Relaxed structures from a DFT study of the aqueous cleavage of the Ga-As bond of GaCl2(H2O)-AsH2 (a cluster model of GaAs) by water; 3 further explicit waters, hydrolysis

They can include metastable forms and fragments. Learned potentials proposed many of the starting structures.

The reactants' complex (1 As, 2 Cl, 1 Ga, 12 H and 5 O atoms, singlet), relaxed in B3LYP-D4 in a continuum of water:
21
pbc="F F F"
O -0.807 1.607 0.595
Ga -2.182 0.595 -0.394
Cl -2.972 2.235 -1.717
Cl -3.689 0.261 1.24
As -1.252 -1.409 -1.397
O 2.643 -0.292 -0.666
O 1.113 -1.841 1.068
O 1.249 2.017 -0.959
O 0.166 0.228 2.601
H -0.007 1.803 0.002
H -0.448 1.098 1.392
H -0.677 -0.652 -2.588
H -2.547 -1.763 -2.119
H 2.719 -0.795 -1.491
H 2.144 -0.883 -0.055
H 0.388 -2.136 0.483
H 1.49 -2.652 1.446
H 1.765 1.169 -0.908
H 0.938 2.072 -1.876
H 0.501 -0.584 2.148
H -0.536 -0.08 3.194

The products' complex (1 As, 2 Cl, 1 Ga, 12 H and 5 O atoms, singlet), relaxed in B3LYP-D4 in a continuum of water:
21
pbc="F F F"
O -0.512 0.831 -1.42
Ga -1.476 -0.577 -0.733
Cl -3.614 -0.052 -0.81
Cl -1.035 -2.541 -1.629
As 2.76 -1.2 -1.55
O -1.094 -0.779 1.148
O -1.43 1.47 2.374
O -0.735 2.963 0.234
O 1.346 -1.567 1.594
H 0.424 0.601 -1.54
H -2.36 1.613 2.608
H 4.22 -0.874 -1.832
H 2.237 -0.303 -2.664
H -1.24 0.085 1.675
H -0.153 -1.102 1.345
H -1.24 2.106 1.632
H 2.757 -2.45 -2.418
H -1.423 3.54 -0.131
H -0.645 2.219 -0.419
H 1.402 -2.514 1.8
H 1.813 -1.469 0.736

An intermediate (1 As, 2 Cl, 1 Ga, 12 H and 5 O atoms, singlet), relaxed in B3LYP-D4 in a continuum of water:
21
pbc="F F F"
O -0.242 0.898 -1.865
Ga 1.337 1.607 -1.241
Cl 1.181 3.793 -0.844
Cl 2.9 1.209 -2.768
As 2 0.477 0.869
O -2.223 1.494 -0.032
O -1.764 -0.307 1.97
O 0.005 -1.782 -1.761
O -0.398 -2.391 0.86
H -0.089 -0.791 -1.829
H -0.976 1.111 -1.238
H 3.189 1.068 1.56
H 2.363 -0.965 0.705
H -2.026 2.37 0.333
H -2.068 0.864 0.718
H -2.597 -0.66 2.317
H 0.94 0.465 1.924
H 0.92 -1.962 -2.024
H -0.242 -2.198 -0.102
H -0.914 -3.211 0.872
H -1.296 -1.088 1.576

A reactant or product on its own (1 As, 2 Cl, 1 Ga, 4 H and 1 O atoms, singlet), relaxed in B3LYP-D4 in a continuum of water:
9
pbc="F F F"
O -0.804 1.261 0.125
Ga 0.12 -0.333 -0.781
Cl -1.582 -0.985 -2.074
Cl 1.599 0.726 -2.089
As 0.951 -1.825 0.935
H -1.007 2.04 -0.424
H -0.329 1.594 0.908
H -0.405 -1.832 1.637
H 1.458 -0.647 1.764

A reactant or product on its own (2 Cl, 1 Ga, 3 H and 2 O atoms, singlet), relaxed in B3LYP-D4 in a continuum of water:
8
pbc="F F F"
O 1.724 0.676 -0.451
Ga 0.065 0.598 0.29
O -0.633 -1.181 -0.303
Cl 0.175 0.521 2.479
Cl -1.489 1.95 -0.469
H 1.685 0.834 -1.407
H -0.026 -1.934 -0.181
H -1.501 -1.463 0.042
